Relaxed surfaces of Ti5Ge4 (Pnma)

Miller indices refer to the conventional cell with roughly a = 6.7 Å, b = 12.8 Å, c = 6.8 Å. A slab's termination, or an adsorbate's site, needn't be the most stable one. Unless it was free, the lattice is the bulk crystal's, which may come from another functional.

A (010) slab with H added as an adsorbate (16 Ge, 1 H and 20 Ti atoms), relaxed in r2SCAN with the first 18 atoms held:
37
Lattice="6.6513 0 0 0 6.7568 0 0 0 26.4801" pbc="T T F"
Ge 1.268 0.028 6.117
Ge 4.593 3.351 6.117
Ti 5.734 1.124 7.012
Ti 2.408 2.254 7.012
Ti 0.073 4.621 7.012
Ti 3.399 5.514 7.012
Ge 3.675 0.837 8.703
Ge 0.349 2.542 8.703
Ti 1.194 0.006 8.845
Ti 4.52 3.373 8.845
Ge 2.101 4.327 8.83
Ge 5.426 5.808 8.83
Ti 5.682 1.171 10.38
Ti 2.357 2.207 10.38
Ti 0.098 4.57 10.755
Ti 3.423 5.565 10.755
Ge 1.284 0.225 11.497
Ge 4.61 3.153 11.497
Ge 2.064 3.606 12.483
Ge 5.371 6.52 12.479
Ti 3.268 1.21 13.216
Ti 6.532 2.214 13.196
Ti 4.325 4.533 13.628
Ti 0.96 5.561 13.593
Ge 1.235 0.966 15.031
Ti 2.145 3.381 15.142
Ti 5.478 6.755 15.141
Ge 4.573 2.426 15.202
Ge 6.33 4.213 15.326
Ge 2.981 5.936 15.267
Ti 3.167 1.24 16.993
Ti 0.036 2.054 16.986
Ti 4.255 4.514 16.959
Ti 0.936 5.743 17.001
H 1.455 0.691 17.722
Ge 2.066 3.506 17.851
Ge 5.308 6.731 17.852

A (010) slab with H added as an adsorbate (16 Ge, 1 H and 20 Ti atoms), relaxed in r2SCAN with the first 18 atoms held:
37
Lattice="6.6513 0 0 0 6.7568 0 0 0 26.4801" pbc="T T F"
Ge 1.268 0.028 6.117
Ge 4.593 3.351 6.117
Ti 5.734 1.124 7.012
Ti 2.408 2.254 7.012
Ti 0.073 4.621 7.012
Ti 3.399 5.514 7.012
Ge 3.675 0.837 8.703
Ge 0.349 2.542 8.703
Ti 1.194 0.006 8.845
Ti 4.52 3.373 8.845
Ge 2.101 4.327 8.83
Ge 5.426 5.808 8.83
Ti 5.682 1.171 10.38
Ti 2.357 2.207 10.38
Ti 0.098 4.57 10.755
Ti 3.423 5.565 10.755
Ge 1.284 0.225 11.497
Ge 4.61 3.153 11.497
Ge 2.033 3.603 12.489
Ge 5.357 6.543 12.486
Ti 3.235 1.221 13.219
Ti 6.528 2.205 13.266
Ti 4.337 4.519 13.591
Ti 0.921 5.573 13.596
Ti 2.12 3.41 15.144
Ge 2.977 5.943 15.124
Ti 5.442 0.009 15.152
Ge 1.226 0.951 15.158
Ge 4.531 2.453 15.219
Ge 6.285 4.245 15.349
Ti 3.247 1.115 17.005
Ti 6.596 2.149 16.975
Ti 4.133 4.67 16.983
Ti 1.051 5.637 17.008
H 2.687 6.208 17.771
Ge 2.083 3.318 17.855
Ge 5.503 6.739 17.861

A (010) slab with Cl added as an adsorbate (1 Cl, 16 Ge and 20 Ti atoms), relaxed in r2SCAN with the first 18 atoms held:
37
Lattice="6.6513 0 0 0 6.7568 0 0 0 26.4801" pbc="T T F"
Ge 1.268 0.028 6.117
Ge 4.593 3.351 6.117
Ti 5.734 1.124 7.012
Ti 2.408 2.254 7.012
Ti 0.073 4.621 7.012
Ti 3.399 5.514 7.012
Ge 3.675 0.837 8.703
Ge 0.349 2.542 8.703
Ti 1.194 0.006 8.845
Ti 4.52 3.373 8.845
Ge 2.101 4.327 8.83
Ge 5.426 5.808 8.83
Ti 5.682 1.171 10.38
Ti 2.357 2.207 10.38
Ti 0.098 4.57 10.755
Ti 3.423 5.565 10.755
Ge 1.284 0.225 11.497
Ge 4.61 3.153 11.497
Ge 2.052 3.615 12.478
Ge 5.386 6.53 12.481
Ti 3.222 1.181 13.194
Ti 6.573 2.19 13.223
Ti 4.309 4.557 13.602
Ti 0.977 5.585 13.62
Ti 5.468 0.003 15.145
Ge 4.561 2.417 15.083
Ti 2.158 3.383 15.143
Ge 1.248 0.958 15.15
Ge 6.311 4.203 15.301
Ge 3.002 5.934 15.273
Ti 0.983 5.704 16.943
Ti 3.309 1.286 17.003
Ti 6.546 2.09 16.995
Ti 4.22 4.446 16.998
Ge 1.898 3.455 17.815
Ge 5.407 6.555 17.825
Cl 4.873 2.78 18.646

A (101) slab (32 Ge and 40 Ti atoms), relaxed in r2SCAN:
72
Lattice="9.4812 0 0 0 12.7931 0 0 0 24.7839" pbc="T T F"
Ge 1.552 3.198 7.474
Ge 4.808 3.198 8.424
Ge 7.336 3.198 8.361
Ti 9.309 1.648 8.669
Ti 9.309 4.748 8.669
Ge 5.247 7.043 8.685
Ge 5.247 12.146 8.685
Ti 3.049 1.341 8.787
Ti 3.049 5.056 8.787
Ge 1.049 7.005 8.8
Ge 1.049 12.185 8.8
Ti 7.801 7.337 8.904
Ti 7.801 11.852 8.904
Ti 5.494 9.595 9.072
Ti 0.816 9.595 9.164
Ti 6.132 1.504 9.938
Ti 6.132 4.893 9.938
Ti 3.147 7.999 9.885
Ti 3.147 11.191 9.885
Ge 1.5 3.198 9.964
Ge 7.866 9.595 10.055
Ge 8.326 0.601 10.891
Ti 3.864 3.198 10.949
Ti 8.574 3.198 10.934
Ge 8.326 5.796 10.891
Ge 3.926 0.499 11.159
Ge 3.926 5.898 11.159
Ti 6.335 7.663 11.425
Ti 0.023 7.976 11.428
Ti 0.023 11.214 11.428
Ti 6.335 11.526 11.425
Ge 1.99 9.595 11.54
Ge 4.537 9.595 11.473
Ti 1.42 1.264 11.709
Ti 1.42 5.133 11.709
Ge 6.253 3.198 12.053
Ge 7.894 9.595 12.731
Ti 3.246 7.66 13.075
Ti 3.246 11.529 13.075
Ge 2.676 3.198 13.244
Ge 0.129 3.198 13.311
Ti 7.812 1.267 13.359
Ti 4.643 1.579 13.356
Ti 4.643 4.817 13.356
Ti 7.812 5.13 13.359
Ge 0.74 6.895 13.625
Ge 0.74 12.295 13.625
Ti 0.802 9.595 13.835
Ge 5.822 6.997 13.893
Ti 5.573 9.595 13.85
Ge 5.822 12.192 13.893
Ge 6.281 3.198 14.729
Ti 8.016 7.9 14.846
Ge 3.166 9.595 14.819
Ti 8.016 11.289 14.846
Ti 1.519 1.602 14.899
Ti 1.519 4.794 14.899
Ti 3.85 3.198 15.619
Ti 8.653 3.198 15.712
Ti 6.346 0.941 15.88
Ti 6.346 5.456 15.88
Ge 3.617 0.609 15.984
Ge 3.617 5.788 15.984
Ti 1.617 7.738 15.997
Ti 1.617 11.452 15.997
Ge 8.9 0.647 16.099
Ge 8.9 5.75 16.099
Ti 4.838 8.045 16.115
Ti 4.838 11.145 16.115
Ge 6.812 9.595 16.422
Ge 9.34 9.595 16.36
Ge 3.114 9.595 17.31

A (101) slab with H added as an adsorbate (32 Ge, 1 H and 40 Ti atoms), relaxed in r2SCAN with the first 36 atoms held:
73
Lattice="9.4812 0 0 0 12.7931 0 0 0 24.7839" pbc="T T F"
Ge 1.552 3.198 6.224
Ge 7.336 3.198 7.111
Ge 4.808 3.198 7.174
Ti 9.309 1.648 7.419
Ti 9.309 4.748 7.419
Ge 5.247 7.043 7.435
Ge 5.247 12.146 7.435
Ti 3.049 1.341 7.537
Ti 3.049 5.056 7.537
Ge 1.049 7.005 7.55
Ge 1.049 12.185 7.55
Ti 7.801 7.337 7.654
Ti 7.801 11.852 7.654
Ti 5.494 9.595 7.822
Ti 0.816 9.595 7.914
Ti 3.147 7.999 8.635
Ti 3.147 11.191 8.635
Ti 6.132 1.504 8.688
Ge 1.5 3.198 8.714
Ti 6.132 4.893 8.688
Ge 7.866 9.595 8.805
Ge 8.326 0.601 9.641
Ge 8.326 5.796 9.641
Ti 3.864 3.198 9.699
Ti 8.574 3.198 9.684
Ge 3.926 0.499 9.909
Ge 3.926 5.898 9.909
Ti 6.335 7.663 10.175
Ti 0.023 7.976 10.178
Ge 4.537 9.595 10.223
Ti 0.023 11.214 10.178
Ti 6.335 11.526 10.175
Ge 1.99 9.595 10.29
Ti 1.42 1.264 10.459
Ti 1.42 5.133 10.459
Ge 6.253 3.198 10.803
Ge 7.891 9.595 11.479
Ti 3.234 7.652 11.831
Ti 3.234 11.538 11.831
Ge 0.126 3.198 12.035
Ge 2.676 3.198 11.988
Ti 7.817 1.262 12.106
Ti 4.644 1.583 12.105
Ti 4.644 4.813 12.105
Ti 7.817 5.134 12.106
Ge 0.726 6.883 12.387
Ge 0.726 12.306 12.387
Ge 5.813 6.998 12.643
Ti 0.796 9.595 12.584
Ti 5.57 9.595 12.603
Ge 5.813 12.191 12.643
Ge 6.289 3.198 13.475
Ti 8.003 7.91 13.597
Ge 3.16 9.595 13.565
Ti 8.003 11.279 13.597
Ti 1.52 1.636 13.672
Ti 1.52 4.76 13.672
Ti 3.859 3.198 14.359
Ti 8.667 3.198 14.467
Ti 6.349 0.947 14.625
Ti 6.349 5.45 14.625
Ge 3.625 0.604 14.71
Ge 3.625 5.792 14.71
Ti 1.609 7.727 14.735
Ti 1.609 11.463 14.735
Ge 8.887 0.633 14.831
H 1.153 3.198 14.759
Ge 8.887 5.764 14.831
Ti 4.833 8.052 14.871
Ti 4.833 11.137 14.871
Ge 9.341 9.595 15.117
Ge 6.807 9.595 15.183
Ge 3.1 9.595 16.056

A (101) slab with H added as an adsorbate (32 Ge, 1 H and 40 Ti atoms), relaxed in r2SCAN with the first 36 atoms held:
73
Lattice="9.4812 0 0 0 12.7931 0 0 0 24.7839" pbc="T T F"
Ge 1.552 3.198 6.224
Ge 7.336 3.198 7.111
Ge 4.808 3.198 7.174
Ti 9.309 1.648 7.419
Ti 9.309 4.748 7.419
Ge 5.247 7.043 7.435
Ge 5.247 12.146 7.435
Ti 3.049 1.341 7.537
Ti 3.049 5.056 7.537
Ge 1.049 7.005 7.55
Ge 1.049 12.185 7.55
Ti 7.801 7.337 7.654
Ti 7.801 11.852 7.654
Ti 5.494 9.595 7.822
Ti 0.816 9.595 7.914
Ti 3.147 7.999 8.635
Ti 3.147 11.191 8.635
Ti 6.132 1.504 8.688
Ge 1.5 3.198 8.714
Ti 6.132 4.893 8.688
Ge 7.866 9.595 8.805
Ge 8.326 0.601 9.641
Ge 8.326 5.796 9.641
Ti 3.864 3.198 9.699
Ti 8.574 3.198 9.684
Ge 3.926 0.499 9.909
Ge 3.926 5.898 9.909
Ti 6.335 7.663 10.175
Ti 0.023 7.976 10.178
Ge 4.537 9.595 10.223
Ti 0.023 11.214 10.178
Ti 6.335 11.526 10.175
Ge 1.99 9.595 10.29
Ti 1.42 1.264 10.459
Ti 1.42 5.133 10.459
Ge 6.253 3.198 10.803
Ge 7.904 9.608 11.478
Ti 3.266 11.51 11.829
Ti 3.236 7.634 11.854
Ge 2.667 3.185 11.991
Ti 7.796 1.276 12.106
Ti 4.655 1.586 12.117
Ge 0.115 3.191 12.058
Ti 4.632 4.812 12.079
Ti 7.817 5.132 12.098
Ge 0.717 6.9 12.367
Ge 0.768 12.293 12.366
Ti 0.823 9.594 12.59
Ti 5.587 9.595 12.599
Ge 5.829 12.194 12.639
Ge 5.825 6.991 12.662
Ge 6.274 3.251 13.507
Ti 1.485 4.798 13.608
Ti 8.028 7.937 13.574
Ge 3.196 9.572 13.593
Ti 8.043 11.323 13.567
Ti 1.499 1.601 13.66
Ti 3.831 3.222 14.369
Ti 8.639 3.228 14.465
Ge 3.574 5.855 14.535
Ti 6.325 0.962 14.621
Ge 3.609 0.634 14.748
Ti 6.3 5.537 14.738
Ti 1.606 7.747 14.744
Ti 1.649 11.443 14.741
Ge 8.897 5.779 14.829
Ge 8.876 0.677 14.864
Ti 4.832 11.167 14.854
Ti 4.927 8.003 14.997
Ge 9.345 9.618 15.108
Ge 6.831 9.665 15.143
H 5.918 6.804 16.008
Ge 3.143 9.58 16.082

A (101) slab with Cl added as an adsorbate (1 Cl, 32 Ge and 40 Ti atoms), relaxed in r2SCAN with the first 36 atoms held:
73
Lattice="9.4812 0 0 0 12.7931 0 0 0 24.7839" pbc="T T F"
Ge 1.552 3.198 6.224
Ge 7.336 3.198 7.111
Ge 4.808 3.198 7.174
Ti 9.309 1.648 7.419
Ti 9.309 4.748 7.419
Ge 5.247 7.043 7.435
Ge 5.247 12.146 7.435
Ti 3.049 1.341 7.537
Ti 3.049 5.056 7.537
Ge 1.049 7.005 7.55
Ge 1.049 12.185 7.55
Ti 7.801 7.337 7.654
Ti 7.801 11.852 7.654
Ti 5.494 9.595 7.822
Ti 0.816 9.595 7.914
Ti 3.147 7.999 8.635
Ti 3.147 11.191 8.635
Ti 6.132 1.504 8.688
Ge 1.5 3.198 8.714
Ti 6.132 4.893 8.688
Ge 7.866 9.595 8.805
Ge 8.326 0.601 9.641
Ge 8.326 5.796 9.641
Ti 3.864 3.198 9.699
Ti 8.574 3.198 9.684
Ge 3.926 0.499 9.909
Ge 3.926 5.898 9.909
Ti 6.335 7.663 10.175
Ti 0.023 7.976 10.178
Ge 4.537 9.595 10.223
Ti 0.023 11.214 10.178
Ti 6.335 11.526 10.175
Ge 1.99 9.595 10.29
Ti 1.42 1.264 10.459
Ti 1.42 5.133 10.459
Ge 6.253 3.198 10.803
Ge 7.887 9.595 11.47
Ti 3.226 7.619 11.857
Ti 3.226 11.571 11.857
Ge 2.673 3.198 11.982
Ti 7.807 1.257 12.102
Ti 4.65 1.593 12.085
Ge 0.126 3.198 12.063
Ti 4.65 4.803 12.085
Ti 7.807 5.14 12.102
Ge 0.697 6.889 12.381
Ge 0.697 12.3 12.381
Ge 5.805 6.996 12.643
Ti 0.798 9.595 12.58
Ti 5.57 9.595 12.612
Ge 5.805 12.194 12.643
Ge 6.295 3.198 13.502
Ti 1.54 1.588 13.638
Ti 1.54 4.809 13.638
Ti 7.983 7.927 13.583
Ge 3.163 9.595 13.559
Ti 7.983 11.263 13.583
Ti 3.816 3.198 14.395
Ti 8.708 3.198 14.504
Ge 3.673 0.522 14.56
Ti 6.358 0.952 14.626
Ti 6.358 5.445 14.626
Ge 3.673 5.875 14.56
Ti 1.601 7.734 14.724
Ti 1.601 11.456 14.724
Ge 8.878 0.589 14.795
Ge 8.878 5.807 14.795
Ti 4.859 8.092 14.897
Ti 4.859 11.098 14.897
Ge 9.346 9.595 15.106
Ge 6.838 9.595 15.212
Cl 1.541 3.198 15.576
Ge 3.091 9.595 16.061

A (101) slab with Cl added as an adsorbate (1 Cl, 32 Ge and 40 Ti atoms), relaxed in r2SCAN with the first 36 atoms held:
73
Lattice="9.4812 0 0 0 12.7931 0 0 0 24.7839" pbc="T T F"
Ge 1.552 3.198 6.224
Ge 7.336 3.198 7.111
Ge 4.808 3.198 7.174
Ti 9.309 1.648 7.419
Ti 9.309 4.748 7.419
Ge 5.247 7.043 7.435
Ge 5.247 12.146 7.435
Ti 3.049 1.341 7.537
Ti 3.049 5.056 7.537
Ge 1.049 7.005 7.55
Ge 1.049 12.185 7.55
Ti 7.801 7.337 7.654
Ti 7.801 11.852 7.654
Ti 5.494 9.595 7.822
Ti 0.816 9.595 7.914
Ti 3.147 7.999 8.635
Ti 3.147 11.191 8.635
Ti 6.132 1.504 8.688
Ge 1.5 3.198 8.714
Ti 6.132 4.893 8.688
Ge 7.866 9.595 8.805
Ge 8.326 0.601 9.641
Ge 8.326 5.796 9.641
Ti 3.864 3.198 9.699
Ti 8.574 3.198 9.684
Ge 3.926 0.499 9.909
Ge 3.926 5.898 9.909
Ti 6.335 7.663 10.175
Ti 0.023 7.976 10.178
Ge 4.537 9.595 10.223
Ti 0.023 11.214 10.178
Ti 6.335 11.526 10.175
Ge 1.99 9.595 10.29
Ti 1.42 1.264 10.459
Ti 1.42 5.133 10.459
Ge 6.253 3.198 10.803
Ge 7.9 9.615 11.477
Ti 3.27 11.507 11.826
Ti 3.229 7.618 11.878
Ge 2.67 3.177 11.983
Ti 7.794 1.286 12.104
Ti 4.661 1.589 12.124
Ge 0.114 3.199 12.052
Ti 4.635 4.805 12.06
Ti 7.814 5.147 12.099
Ge 0.69 6.901 12.369
Ge 0.773 12.3 12.365
Ti 0.822 9.599 12.59
Ti 5.585 9.592 12.607
Ge 5.827 12.197 12.636
Ge 5.809 6.985 12.707
Ge 6.272 3.271 13.516
Ti 1.504 4.803 13.579
Ti 8.004 7.964 13.575
Ge 3.196 9.577 13.599
Ti 8.045 11.339 13.562
Ti 1.501 1.616 13.665
Ge 3.605 5.949 14.34
Ti 3.819 3.25 14.374
Ti 8.652 3.249 14.459
Ti 6.324 0.977 14.614
Ti 1.585 7.766 14.734
Ti 1.649 11.457 14.742
Ge 3.607 0.664 14.776
Ti 6.334 5.515 14.813
Ge 8.926 5.806 14.785
Ti 4.816 11.189 14.846
Ge 8.875 0.691 14.861
Ti 4.924 8.049 15.088
Ge 9.34 9.633 15.109
Ge 6.825 9.701 15.144
Ge 3.12 9.613 16.094
Cl 5.859 6.579 16.865

A (101) slab with Cl added as an adsorbate (1 Cl, 32 Ge and 40 Ti atoms), relaxed in r2SCAN with the first 36 atoms held:
73
Lattice="9.4812 0 0 0 12.7931 0 0 0 24.7839" pbc="T T F"
Ge 1.552 3.198 6.224
Ge 7.336 3.198 7.111
Ge 4.808 3.198 7.174
Ti 9.309 1.648 7.419
Ti 9.309 4.748 7.419
Ge 5.247 7.043 7.435
Ge 5.247 12.146 7.435
Ti 3.049 1.341 7.537
Ti 3.049 5.056 7.537
Ge 1.049 7.005 7.55
Ge 1.049 12.185 7.55
Ti 7.801 7.337 7.654
Ti 7.801 11.852 7.654
Ti 5.494 9.595 7.822
Ti 0.816 9.595 7.914
Ti 3.147 7.999 8.635
Ti 3.147 11.191 8.635
Ti 6.132 1.504 8.688
Ge 1.5 3.198 8.714
Ti 6.132 4.893 8.688
Ge 7.866 9.595 8.805
Ge 8.326 0.601 9.641
Ge 8.326 5.796 9.641
Ti 3.864 3.198 9.699
Ti 8.574 3.198 9.684
Ge 3.926 0.499 9.909
Ge 3.926 5.898 9.909
Ti 6.335 7.663 10.175
Ti 0.023 7.976 10.178
Ge 4.537 9.595 10.223
Ti 0.023 11.214 10.178
Ti 6.335 11.526 10.175
Ge 1.99 9.595 10.29
Ti 1.42 1.264 10.459
Ti 1.42 5.133 10.459
Ge 6.253 3.198 10.803
Ge 7.896 9.595 11.492
Ti 3.257 7.642 11.861
Ti 3.257 11.548 11.861
Ge 2.672 3.198 12.02
Ti 7.842 1.23 12.088
Ti 4.628 1.571 12.086
Ge 0.108 3.198 12.065
Ti 4.628 4.825 12.086
Ti 7.842 5.167 12.088
Ge 0.732 6.895 12.378
Ge 0.732 12.295 12.378
Ti 0.817 9.595 12.594
Ti 5.58 9.595 12.62
Ge 5.851 6.957 12.696
Ge 5.851 12.232 12.696
Ge 6.335 3.198 13.269
Ti 8.022 7.907 13.615
Ge 3.185 9.595 13.586
Ti 8.022 11.282 13.615
Ti 1.474 1.617 13.659
Ti 1.474 4.779 13.659
Ti 3.951 3.198 14.395
Ti 8.607 3.198 14.47
Ge 3.594 0.564 14.598
Ge 3.594 5.832 14.598
Ti 6.287 1.121 14.73
Ti 6.287 5.275 14.73
Ti 1.62 7.746 14.751
Ti 1.62 11.444 14.751
Ge 8.851 0.647 14.852
Ge 8.851 5.75 14.852
Ti 4.863 8.047 14.895
Ti 4.863 11.143 14.895
Ge 9.347 9.595 15.122
Ge 6.826 9.595 15.197
Ge 3.13 9.595 16.079
Cl 5.683 3.198 16.32

A (010) slab with Ge8 beyond the crystal's formula (24 Ge and 20 Ti atoms), relaxed in r2SCAN:
44
Lattice="6.6513 0 0 0 6.7568 0 0 0 29.897" pbc="T T F"
Ge 6.344 4.292 7.756
Ge 3.019 5.843 7.756
Ge 1.21 0.892 7.856
Ge 4.536 2.486 7.856
Ge 2.104 3.419 9.088
Ge 5.43 6.716 9.088
Ti 3.239 1.169 9.947
Ti 6.565 2.209 9.947
Ti 4.327 4.478 9.98
Ti 1.002 5.657 9.98
Ge 6.336 4.214 11.701
Ge 3.011 5.921 11.701
Ge 1.23 0.968 11.794
Ge 4.556 2.411 11.794
Ti 2.148 3.397 11.764
Ti 5.474 6.738 11.764
Ti 4.328 4.532 13.351
Ti 1.003 5.603 13.351
Ti 3.23 1.185 13.733
Ti 6.556 2.193 13.733
Ge 2.055 3.61 14.447
Ge 5.381 6.526 14.447
Ge 1.271 0.231 15.45
Ge 4.596 3.147 15.45
Ti 0.095 4.563 16.164
Ti 3.421 5.572 16.164
Ti 5.649 1.153 16.546
Ti 2.323 2.225 16.546
Ti 1.178 0.019 18.133
Ti 4.503 3.36 18.133
Ge 2.096 4.346 18.103
Ge 5.421 5.789 18.103
Ge 3.641 0.836 18.195
Ge 0.315 2.543 18.195
Ti 5.65 1.099 19.917
Ti 2.324 2.279 19.917
Ti 0.087 4.548 19.95
Ti 3.412 5.588 19.95
Ge 1.221 0.041 20.809
Ge 4.547 3.337 20.809
Ge 2.115 4.271 22.041
Ge 5.441 5.865 22.041
Ge 3.633 0.914 22.141
Ge 0.307 2.465 22.141

A (010) slab with Ge14Ti2 beyond the crystal's formula (46 Ge and 42 Ti atoms), relaxed in r2SCAN:
88
Lattice="6.7568 0 0 0 13.3026 0 0 0 29.897" pbc="T T F"
Ge 4.147 0.173 7.673
Ge 0.535 5.838 7.687
Ge 5.609 3.99 7.847
Ge 5.763 10.016 7.767
Ge 0.919 11.995 7.771
Ti 4.476 6.971 7.875
Ge 2.385 1.93 7.989
Ge 2.63 8.708 8.046
Ge 3.469 4.682 9.041
Ge 6.742 1.129 9.056
Ge 6.687 7.905 9.115
Ge 3.388 11.189 9.075
Ti 1.155 3.45 9.766
Ti 4.508 2.328 9.881
Ti 2.237 6.749 9.938
Ti 1.183 10.049 9.943
Ti 5.658 12.243 9.925
Ti 2.208 0.04 10.014
Ti 5.671 5.709 10.088
Ti 4.467 8.961 10.064
Ge 4.24 0.321 11.656
Ti 6.753 1.165 11.736
Ge 2.404 2.128 11.72
Ge 5.953 3.62 11.661
Ti 3.411 4.5 11.729
Ge 5.918 10.296 11.729
Ge 0.993 5.415 11.784
Ge 4.186 6.982 11.774
Ti 6.74 7.834 11.802
Ge 2.399 8.757 11.828
Ti 3.389 11.162 11.774
Ge 0.946 12.045 11.817
Ti 4.539 2.326 13.31
Ti 5.627 5.623 13.333
Ti 4.523 8.996 13.386
Ti 5.589 12.308 13.357
Ti 2.197 0.112 13.695
Ti 1.2 3.411 13.727
Ti 2.182 6.749 13.75
Ti 1.166 10.067 13.762
Ge 6.532 1.269 14.433
Ge 3.622 4.594 14.422
Ge 6.514 7.91 14.458
Ge 3.591 11.265 14.468
Ge 3.166 2.037 15.429
Ge 0.242 5.392 15.439
Ge 3.135 8.709 15.475
Ge 0.225 12.033 15.464
Ti 5.59 3.235 16.135
Ti 4.574 6.554 16.147
Ti 5.557 9.892 16.17
Ti 4.56 13.19 16.202
Ti 1.168 0.994 16.54
Ti 2.233 4.306 16.511
Ti 1.13 7.679 16.564
Ti 2.218 10.977 16.587
Ge 5.811 1.257 18.08
Ti 3.368 2.141 18.123
Ge 4.358 4.545 18.069
Ti 0.017 5.469 18.095
Ge 2.57 6.321 18.123
Ge 5.764 7.887 18.113
Ge 0.838 3.006 18.168
Ti 3.346 8.802 18.168
Ge 0.804 9.682 18.236
Ge 4.353 11.174 18.177
Ti 0.004 12.137 18.161
Ge 2.517 12.982 18.241
Ti 2.289 4.342 19.833
Ti 1.086 7.594 19.809
Ti 4.548 13.262 19.883
Ti 1.099 1.059 19.972
Ti 5.574 3.253 19.954
Ti 4.52 6.554 19.959
Ti 2.249 10.975 20.016
Ti 5.602 9.853 20.131
Ge 3.369 2.113 20.822
Ge 0.07 5.398 20.782
Ge 0.015 12.174 20.841
Ge 3.288 8.62 20.856
Ge 4.127 4.594 21.851
Ge 4.371 11.373 21.908
Ti 2.28 6.332 22.022
Ge 5.838 1.307 22.126
Ge 0.993 3.287 22.13
Ge 1.148 9.313 22.05
Ge 6.222 7.465 22.21
Ge 2.609 13.129 22.224

A (010) slab with Ge4 beyond the crystal's formula (20 Ge and 20 Ti atoms), relaxed in r2SCAN:
40
Lattice="6.6513 0 0 0 6.7568 0 0 0 28.506" pbc="T T F"
Ge 1.292 0.897 7.419
Ge 4.618 2.481 7.419
Ge 5.426 0.003 8.32
Ge 2.1 3.375 8.32
Ti 4.351 4.456 9.21
Ti 1.026 5.68 9.21
Ti 3.269 1.165 9.34
Ti 6.595 2.213 9.34
Ge 6.344 4.252 10.955
Ge 3.018 5.883 10.955
Ti 5.477 0.005 11.068
Ge 1.252 0.939 11.143
Ge 4.577 2.44 11.143
Ti 2.151 3.373 11.068
Ti 4.332 4.554 12.655
Ti 1.007 5.581 12.655
Ti 3.233 1.172 13.036
Ti 6.558 2.206 13.036
Ge 2.066 3.593 13.743
Ge 5.392 6.542 13.743
Ge 1.26 0.215 14.763
Ge 4.585 3.163 14.763
Ti 0.093 4.55 15.47
Ti 3.419 5.585 15.47
Ti 5.645 1.175 15.851
Ti 2.319 2.203 15.851
Ti 4.5 3.384 17.438
Ge 2.074 4.317 17.363
Ge 5.4 5.818 17.363
Ti 1.174 6.751 17.438
Ge 3.633 0.874 17.551
Ge 0.308 2.504 17.551
Ti 0.056 4.544 19.166
Ti 3.382 5.591 19.166
Ti 5.626 1.077 19.296
Ti 2.3 2.301 19.296
Ge 4.551 3.382 20.186
Ge 1.226 6.753 20.186
Ge 2.034 4.275 21.087
Ge 5.359 5.86 21.087

A (010) slab with Ge6 beyond the crystal's formula (38 Ge and 40 Ti atoms), relaxed in r2SCAN:
78
Lattice="6.7568 0 0 0 13.3026 0 0 0 28.506" pbc="T T F"
Ge 5.86 1.242 7.443
Ge 4.365 4.581 7.419
Ge 4.177 11.212 7.455
Ge 3.376 2.091 8.314
Ge 0.007 5.401 8.32
Ge 6.702 12.047 8.311
Ge 3.361 8.798 8.356
Ti 1.077 1.005 9.212
Ti 2.33 4.346 9.204
Ti 4.571 6.59 9.237
Ti 2.214 11.002 9.246
Ti 1.101 7.614 9.257
Ti 4.514 13.236 9.336
Ti 5.605 3.212 9.351
Ti 5.531 9.952 9.391
Ge 0.887 3.007 10.95
Ge 2.537 6.337 10.946
Ge 0.847 9.647 10.974
Ge 2.491 12.995 10.968
Ti 3.39 2.149 11.061
Ge 4.335 4.577 11.113
Ti 0.019 5.467 11.074
Ge 5.801 7.88 11.089
Ti 3.368 8.807 11.098
Ti 6.734 12.118 11.067
Ge 5.814 1.233 11.15
Ge 4.291 11.238 11.169
Ti 2.22 4.334 12.641
Ti 1.171 7.634 12.643
Ti 1.177 1.002 12.662
Ti 2.187 10.98 12.663
Ti 5.591 3.24 13.019
Ti 4.565 6.566 13.036
Ti 5.567 9.866 13.028
Ti 4.542 13.206 13.053
Ge 3.169 2.077 13.737
Ge 0.201 12.032 13.741
Ge 0.231 5.381 13.753
Ge 3.15 8.71 13.755
Ge 6.556 1.271 14.765
Ge 3.607 4.593 14.751
Ge 6.526 7.921 14.753
Ge 3.588 11.226 14.769
Ti 2.214 0.096 15.453
Ti 1.19 3.437 15.478
Ti 2.192 6.736 15.47
Ti 1.166 10.063 15.487
Ti 4.57 2.322 15.843
Ti 5.58 12.301 15.844
Ti 5.586 5.669 15.863
Ti 4.537 8.969 15.865
Ge 2.465 2.065 17.337
Ti 0.023 1.185 17.439
Ti 3.389 4.496 17.408
Ge 0.956 5.422 17.417
Ti 6.738 7.836 17.432
Ge 2.422 8.725 17.393
Ti 3.367 11.153 17.445
Ge 0.942 12.07 17.356
Ge 4.266 0.308 17.538
Ge 5.909 3.655 17.532
Ge 4.22 6.966 17.56
Ge 5.869 10.296 17.556
Ti 1.226 3.351 19.115
Ti 2.243 0.066 19.17
Ti 5.656 5.689 19.249
Ti 1.152 10.091 19.155
Ti 4.543 2.301 19.26
Ti 2.186 6.712 19.269
Ti 4.426 8.957 19.302
Ti 5.68 12.298 19.294
Ge 3.396 4.504 20.15
Ge 0.055 1.255 20.195
Ge 6.75 7.902 20.186
Ge 3.381 11.211 20.192
Ge 2.58 2.091 21.051
Ge 2.392 8.721 21.087
Ge 0.897 12.06 21.063

A (010) slab with Ge2 beyond the crystal's formula (18 Ge and 20 Ti atoms), relaxed in r2SCAN:
38
Lattice="6.6513 0 0 0 6.7568 0 0 0 28.506" pbc="T T F"
Ge 5.41 5.848 7.472
Ge 1.18 0.018 8.336
Ge 4.607 3.43 8.309
Ti 5.635 1.131 9.24
Ti 2.375 2.322 9.24
Ti 3.377 5.59 9.242
Ti 0.088 4.597 9.415
Ge 3.628 0.864 10.939
Ge 0.337 2.517 10.972
Ti 1.166 0.001 11.087
Ti 4.515 3.377 11.074
Ge 2.111 4.336 11.11
Ge 5.378 5.826 11.143
Ti 5.635 1.175 12.649
Ti 2.348 2.2 12.649
Ti 0.099 4.561 13.016
Ti 3.411 5.585 13.058
Ge 1.25 0.221 13.745
Ge 4.603 3.162 13.754
Ge 2.048 3.595 14.753
Ge 5.401 6.535 14.761
Ti 3.24 1.172 15.448
Ti 6.552 2.196 15.49
Ti 4.304 4.557 15.857
Ti 1.016 5.582 15.857
Ge 1.273 0.931 17.363
Ge 4.54 2.421 17.396
Ti 2.136 3.38 17.432
Ti 5.485 6.756 17.419
Ge 6.315 4.24 17.534
Ge 3.023 5.893 17.567
Ti 6.563 2.16 19.091
Ti 3.275 1.167 19.264
Ti 4.277 4.435 19.266
Ti 1.017 5.626 19.266
Ge 2.045 3.327 20.197
Ge 5.471 6.739 20.17
Ge 1.241 0.909 21.034
